Relaxed point defects in GaSc2Cu3O6 (P63/mcm)

Each is one defect in a periodic cell, named by the atoms that it adds and removes. Nearby atoms may have rearranged, and its site needn't be the most stable one. Unless it was free, the lattice is the bulk crystal's, which may come from another functional.

N in place of one O atom (Cu24Ga8NO47Sc16, charge +1), loosely relaxed in r2SCAN:
96
Lattice="10.8661 0 0 5.4331 9.4103 0 0 0 11.3797" pbc="T T T"
Sc 2.698 1.542 0.046
Sc 8.125 7.869 0.046
Ga 5.479 9.409 0.066
O 7.161 0.001 1.002
O 4.602 1.5 1.015
O 9.964 1.529 1.019
O 7.283 3.207 0.997
O 12.714 3.243 1.014
O 4.443 4.702 1.008
O 9.875 4.71 1.009
O 7.283 6.166 1.014
O 12.717 6.201 0.997
O 10.03 7.908 1.015
O 15.394 7.877 1.02
N 1.716 0.005 1.068
Cu 1.709 0.012 2.849
Cu 7.15 0.002 2.827
Cu 4.588 1.472 2.837
Cu 10 1.501 2.838
Cu 7.297 3.224 2.823
Cu 12.728 3.232 2.836
Cu 4.432 4.712 2.83
Cu 9.864 4.702 2.831
Cu 7.291 6.169 2.836
Cu 12.73 6.185 2.823
Cu 4.567 7.903 2.839
Cu 10.031 7.932 2.837
O 1.728 0.001 4.695
O 7.16 0.001 4.657
O 4.57 1.486 4.664
O 10.006 1.492 4.664
O 1.863 3.21 4.664
O 7.294 3.215 4.654
O 4.439 4.704 4.658
O 9.873 4.708 4.658
O 7.294 6.2 4.664
O 12.726 6.196 4.653
O 4.574 7.919 4.665
O 10.005 7.924 4.665
Ga 0.002 0 5.687
Ga 5.437 0 5.685
Sc 2.72 1.569 5.698
Sc 8.152 1.573 5.678
Sc 5.44 3.135 5.67
Sc 10.868 3.14 5.673
Ga 2.719 4.706 5.681
Ga 8.153 4.705 5.682
Sc 5.436 6.272 5.677
Sc 10.873 6.276 5.673
Sc 8.154 7.841 5.694
Sc 13.585 7.838 5.676
O 3.718 0 6.71
O 9.144 -0.001 6.705
O 6.3 1.493 6.691
O 11.723 1.499 6.701
O 3.589 3.217 6.7
O 9.017 3.213 6.693
O 6.427 4.703 6.689
O 11.861 4.706 6.692
O 3.582 6.197 6.692
O 9.021 6.193 6.7
O 6.292 7.91 6.701
O 11.734 7.917 6.693
Cu 6.284 1.477 8.518
Cu 11.706 1.524 8.528
Cu 3.567 3.234 8.53
Cu 9.012 3.232 8.52
Cu 6.437 4.707 8.517
Cu 11.874 4.704 8.519
Cu 3.578 6.188 8.52
Cu 9.001 6.184 8.53
Cu 6.265 7.885 8.527
Cu 11.72 7.935 8.519
Cu 9.174 9.408 8.538
Cu 14.61 9.405 8.54
O 6.296 1.486 10.341
O 11.723 1.525 10.339
O 9.01 3.221 10.344
O 6.425 4.697 10.341
O 11.858 4.711 10.341
O 3.578 6.193 10.343
O 6.287 7.887 10.34
O 11.727 7.925 10.342
O 3.576 3.227 10.351
O 9.009 6.189 10.352
O 9.15 9.409 10.358
O 14.614 9.409 10.369
Sc 5.424 3.135 11.35
Ga 5.429 -0.001 11.372
Sc 8.155 1.569 11.356
Sc 10.868 3.134 11.367
Ga 8.148 4.706 11.369
Ga 13.581 4.705 11.369
Sc 5.437 6.276 11.365
Sc 10.856 6.276 11.354
Sc 13.586 7.842 11.356

N in place of one O atom (Cu24Ga8NO47Sc16, atomic moments summing to 1 μB), loosely relaxed in r2SCAN:
96
Lattice="10.8661 0 0 5.4331 9.4103 0 0 0 11.3797" pbc="T T T"
Sc 2.693 1.538 0.054
Sc 8.124 7.866 0.06
Ga 5.484 9.408 0.069
O 4.601 1.499 1.02
O 9.965 1.529 1.023
O 7.282 3.205 1.006
O 12.712 3.24 1.021
O 4.442 4.699 1.012
O 9.875 4.709 1.014
O 7.278 6.163 1.022
O 12.717 6.2 1.005
O 10.033 7.905 1.019
O 15.395 7.875 1.025
O 12.594 9.409 1.007
N 1.716 0.001 1.078
Cu 7.143 0 2.834
Cu 4.581 1.469 2.843
Cu 10.003 1.501 2.845
Cu 7.296 3.225 2.833
Cu 12.729 3.23 2.845
Cu 4.429 4.711 2.836
Cu 9.861 4.702 2.837
Cu 7.29 6.172 2.846
Cu 12.73 6.185 2.832
Cu 4.571 7.9 2.846
Cu 10.023 7.933 2.843
Cu 1.71 0.014 2.866
O 1.728 0.001 4.713
O 7.159 0 4.666
O 4.565 1.487 4.672
O 10.008 1.49 4.674
O 1.862 3.207 4.675
O 7.292 3.212 4.666
O 4.439 4.706 4.665
O 9.873 4.706 4.666
O 7.294 6.203 4.676
O 12.726 6.198 4.665
O 4.574 7.92 4.674
O 9.998 7.924 4.673
Ga -0.001 0 5.7
Sc 2.721 1.569 5.717
Sc 8.154 1.57 5.692
Sc 5.435 3.137 5.681
Sc 10.866 3.14 5.685
Ga 2.719 4.705 5.69
Ga 8.153 4.706 5.689
Sc 5.435 6.271 5.69
Sc 10.867 6.276 5.681
Sc 8.155 7.839 5.716
Sc 13.585 7.84 5.693
Ga 10.866 9.409 5.69
O 3.717 0.001 6.718
O 6.297 1.493 6.694
O 11.722 1.5 6.708
O 3.588 3.218 6.707
O 9.015 3.212 6.698
O 6.426 4.702 6.694
O 11.859 4.707 6.693
O 3.581 6.198 6.698
O 9.021 6.191 6.708
O 6.29 7.91 6.707
O 11.732 7.917 6.695
O 14.576 9.409 6.716
Cu 6.282 1.474 8.523
Cu 11.704 1.517 8.534
Cu 3.568 3.235 8.538
Cu 9.01 3.231 8.527
Cu 6.437 4.704 8.524
Cu 11.871 4.705 8.523
Cu 3.577 6.181 8.527
Cu 9.003 6.178 8.539
Cu 6.267 7.889 8.534
Cu 11.716 7.933 8.524
Cu 9.171 9.407 8.549
Cu 14.617 9.406 8.554
O 6.294 1.485 10.346
O 11.721 1.53 10.347
O 6.424 4.695 10.349
O 11.857 4.71 10.347
O 6.289 7.884 10.349
O 11.727 7.922 10.348
O 3.575 3.225 10.361
O 9.009 3.218 10.352
O 3.577 6.191 10.352
O 9.008 6.185 10.363
O 9.146 9.406 10.371
O 14.611 9.408 10.385
Sc 8.151 1.57 11.36
Sc 5.425 3.131 11.352
Sc 10.868 3.136 11.369
Ga 8.147 4.704 11.375
Ga 13.578 4.703 11.374
Sc 5.438 6.274 11.366
Sc 10.858 6.273 11.354
Sc 13.583 7.837 11.359
Ga 10.861 9.407 11.374

N in place of one O atom (Cu48Ga16NO95Sc32, charge -1), loosely relaxed in r2SCAN:
192
Lattice="13.5827 -4.7052 0 2.7165 14.1155 0 8.1496 4.7052 11.3797" pbc="T T T"
Sc 8.147 -1.57 -0.001
Ga 5.426 -0.002 0.002
Ga 10.864 0.001 0.005
Sc 8.144 1.565 0.012
Sc 13.58 1.568 0.005
Sc 10.865 3.137 0.014
Ga 8.148 4.704 0.02
Ga 13.583 4.705 0.012
Sc 5.432 6.272 0.007
Sc 10.867 6.273 0.013
Sc 2.716 7.841 0.001
Sc 8.149 7.841 0.008
Ga 10.865 9.41 0.002
Sc 2.719 10.982 0.001
Sc 2.695 1.539 0.08
Ga 16.353 9.41 0.092
Sc 5.411 12.574 0.079
O 12.678 -3.167 1.032
O 9.999 -1.494 1.012
O 7.16 -0.004 1.018
O 12.583 0.01 1.018
O 4.609 1.503 1.03
O 10.002 1.492 1.025
O 7.286 3.212 1.025
O 12.718 3.213 1.027
O 1.843 3.253 1.021
O 4.446 4.71 1.023
O 9.874 4.705 1.033
O 15.303 4.694 1.02
O 1.852 6.201 1.015
O 7.287 6.199 1.029
O 12.718 6.198 1.025
O 4.569 7.911 1.017
O 10.003 7.916 1.024
O 15.395 7.871 1.035
O 7.164 9.405 1.019
O 12.588 9.413 1.01
O 4.561 10.86 1.022
O 10.003 10.9 1.008
O 7.324 12.606 1.026
N 4.443 14.114 1.07
Cu 10.011 -1.485 2.841
Cu 7.141 -0.001 2.847
Cu 12.575 -0.001 2.847
Cu 15.445 1.476 2.843
Cu 15.293 4.706 2.849
Cu 4.578 7.928 2.845
Cu 7.145 9.41 2.846
Cu 12.577 9.412 2.84
Cu 10.008 10.889 2.836
Cu 15.439 -1.476 2.851
Cu 4.585 1.479 2.86
Cu 10.011 1.48 2.853
Cu 7.289 3.226 2.854
Cu 12.725 3.225 2.855
Cu 4.43 4.707 2.852
Cu 9.861 4.706 2.861
Cu 7.291 6.184 2.858
Cu 12.728 6.189 2.855
Cu 10.011 7.927 2.852
Cu 15.436 7.902 2.863
Cu 18.029 9.412 2.867
Cu 4.57 10.881 2.853
Cu 15.437 10.92 2.86
Cu 7.299 12.635 2.855
O 15.439 -1.496 4.685
O 12.59 -0.001 4.678
O 10.007 1.495 4.682
O 15.436 1.49 4.674
O 7.285 3.216 4.684
O 12.717 3.214 4.684
O 4.443 4.703 4.683
O 9.875 4.705 4.69
O 15.304 4.708 4.679
O 7.285 6.195 4.687
O 12.717 6.198 4.685
O 18.154 6.199 4.686
O 4.573 7.915 4.676
O 10.007 7.914 4.68
O 15.439 7.918 4.694
O 7.156 9.412 4.676
O 12.591 9.41 4.673
O 18.021 9.41 4.716
O 10.005 10.902 4.668
O 15.441 10.902 4.691
O 7.284 12.625 4.687
O 12.722 12.622 4.672
O 9.87 14.116 4.677
O 7.287 15.61 4.693
Ga 16.299 -0.001 5.693
Sc 8.149 1.569 5.688
Sc 13.582 1.568 5.69
Sc 5.435 3.138 5.704
Sc 10.866 3.137 5.705
Sc 16.3 3.135 5.683
Ga 8.149 4.705 5.706
Ga 13.58 4.706 5.698
Ga 19.015 4.704 5.694
Sc 5.433 6.272 5.7
Sc 10.866 6.274 5.706
Sc 16.299 6.273 5.698
Sc 8.15 7.843 5.689
Sc 13.582 7.843 5.694
Sc 19.012 7.846 5.703
Ga 10.867 9.411 5.688
Ga 16.302 9.41 5.713
Sc 8.152 10.978 5.688
Sc 13.582 10.979 5.689
Sc 19.013 10.973 5.702
Sc 10.866 12.545 5.683
Sc 16.299 12.546 5.696
Ga 8.149 14.114 5.702
Ga 13.583 14.114 5.692
O 17.162 -1.49 6.714
O 14.574 0.003 6.707
O 11.73 1.49 6.709
O 17.159 1.494 6.705
O 9.009 3.208 6.71
O 14.446 3.211 6.702
O 6.427 4.707 6.724
O 11.859 4.704 6.721
O 17.291 4.699 6.707
O 9.01 6.201 6.711
O 14.442 6.197 6.709
O 19.883 6.195 6.709
O 6.297 7.918 6.706
O 11.728 7.921 6.71
O 17.157 7.907 6.727
O 9.144 9.41 6.701
O 14.571 9.411 6.715
O 20.013 9.409 6.721
O 11.727 10.904 6.702
O 17.158 10.912 6.725
O 9.016 12.618 6.708
O 14.441 12.622 6.707
O 11.857 14.113 6.7
O 9.017 15.607 6.712
Cu 17.151 1.482 8.533
Cu 8.996 3.189 8.54
Cu 14.44 3.223 8.531
Cu 19.872 3.233 8.535
Cu 17.304 4.704 8.538
Cu 9.002 6.219 8.54
Cu 14.44 6.186 8.539
Cu 19.872 6.188 8.54
Cu 11.72 7.94 8.543
Cu 9.15 9.414 8.531
Cu 14.589 9.412 8.546
Cu 11.723 10.893 8.533
Cu 9.004 12.631 8.539
Cu 14.436 12.63 8.538
Cu 19.867 12.635 8.544
Cu 11.866 14.111 8.53
Cu 17.304 14.112 8.537
Cu 9.007 15.591 8.542
Cu 14.439 15.587 8.541
Cu 6.468 4.705 8.559
Cu 11.882 4.704 8.556
Cu 17.153 7.922 8.556
Cu 20.022 9.408 8.55
Cu 17.153 10.895 8.554
O 20.046 -0.002 10.391
O 17.157 1.492 10.36
O 14.45 3.213 10.358
O 19.871 3.225 10.362
O 11.868 4.703 10.382
O 17.291 4.71 10.366
O 9.006 6.241 10.358
O 14.453 6.199 10.366
O 19.871 6.206 10.368
O 11.733 7.938 10.368
O 17.161 7.918 10.382
O 22.588 7.918 10.368
O 9.133 9.426 10.359
O 14.582 9.413 10.374
O 20.004 9.409 10.377
O 11.732 10.905 10.363
O 17.162 10.898 10.38
O 22.586 10.893 10.368
O 14.448 12.614 10.366
O 19.871 12.618 10.37
O 11.852 14.101 10.358
O 17.294 14.104 10.364
O 14.447 15.585 10.365
O 11.721 17.283 10.359
Sc 19.025 1.566 11.368
Sc 21.733 3.132 11.378
Sc 13.568 7.839 11.371
Ga 10.865 9.409 11.374
Sc 21.741 12.55 11.375
Ga 13.582 14.114 11.374
Sc 16.286 15.684 11.361
